Relaxed structures from a DFT study of perovskite SrTiO3; (001) film clamped to the lattice of SrNbO3

They can include metastable forms, forms that only their symmetry keeps from distorting, and reference structures, such as a clean host or a free molecule. Many lattices were held, and may come from another functional. Learned potentials proposed many of the starting structures, and made any amorphous part.

A crystal, started in the perovskite structure (SrNbO3), loosely relaxed in PBEsol with the lattice free:
{"group": "Pnma", "cell": {"a": 5.656, "b": 8.049, "c": 5.662}, "sites": [["Nb", "4a", 0, 0, 0], ["O", "4c", 0.0041, 0.25, 0.9681], ["O", "8d", 0.2213, 0.016, 0.2787], ["Sr", "4c", 0.0139, 0.75, 0.5]]}

A crystal, started in the perovskite structure (SrTiO3), loosely relaxed in PBEsol while clamped as a (001) film:
{"group": "Cmc2_1", "cell": {"a": 7.614, "b": 8.019, "c": 8.019}, "sites": [["O", "4a", 0, 0.2356, 0.7693], ["O", "4a", 0, 0.2552, 0.2162], ["O", "8b", 0.2234, 0.2497, 0.4937], ["O", "8b", 0.2455, 0.4923, 0.7478], ["Sr", "4a", 0, 0.0025, 0.015], ["Sr", "4a", 0, 0.5, 0.51], ["Ti", "8b", 0.2485, 0.2421, 0.265]]}

A crystal, started in the perovskite structure (SrTiO3), relaxed in PBEsol while clamped as a (001) film:
{"group": "Ima2", "cell": {"a": 7.611, "b": 5.67, "c": 5.67}, "sites": [["O", "4b", 0.25, 0.0382, 0.7694], ["O", "8c", 0.0189, 0.7449, 0.01], ["Sr", "4b", 0.25, 0.0029, 0.2303], ["Ti", "4a", 0, 0, 0.7259]]}

A crystal, started in the perovskite structure (SrNbO3), loosely relaxed in r2SCAN+rVV10 with the lattice free:
{"group": "Pnma", "cell": {"a": 5.67, "b": 8.065, "c": 5.681}, "sites": [["Nb", "4a", 0, 0, 0], ["O", "4c", 0.0036, 0.25, 0.9668], ["O", "8d", 0.2229, 0.0167, 0.2771], ["Sr", "4c", 0.0125, 0.75, 0.5003]]}

A crystal, started in the perovskite structure (SrTiO3), relaxed in r2SCAN+rVV10 while clamped as a (001) film:
{"group": "Ima2", "cell": {"a": 7.625, "b": 5.684, "c": 5.684}, "sites": [["O", "4b", 0.25, 0.0331, 0.7681], ["O", "8c", 0.0163, 0.7445, 0.0097], ["Sr", "4b", 0.25, 0.0029, 0.232], ["Ti", "4a", 0, 0, 0.726]]}

A crystal, started in the perovskite structure (SrNbO3), loosely relaxed in LDA with the lattice free:
{"group": "Pnma", "cell": {"a": 5.608, "b": 7.989, "c": 5.613}, "sites": [["Nb", "4a", 0, 0, 0], ["O", "4c", 0.0051, 0.25, 0.9637], ["O", "8d", 0.2182, 0.0183, 0.2818], ["Sr", "4c", 0.017, 0.75, 0.5002]]}

A crystal, started in the perovskite structure (SrTiO3), relaxed in LDA while clamped as a (001) film:
{"group": "Ima2", "cell": {"a": 7.532, "b": 5.623, "c": 5.623}, "sites": [["O", "4b", 0.25, 0.0409, 0.7697], ["O", "8c", 0.0202, 0.7454, 0.0085], ["Sr", "4b", 0.25, 0.0027, 0.2315], ["Ti", "4a", 0, 0, 0.7276]]}
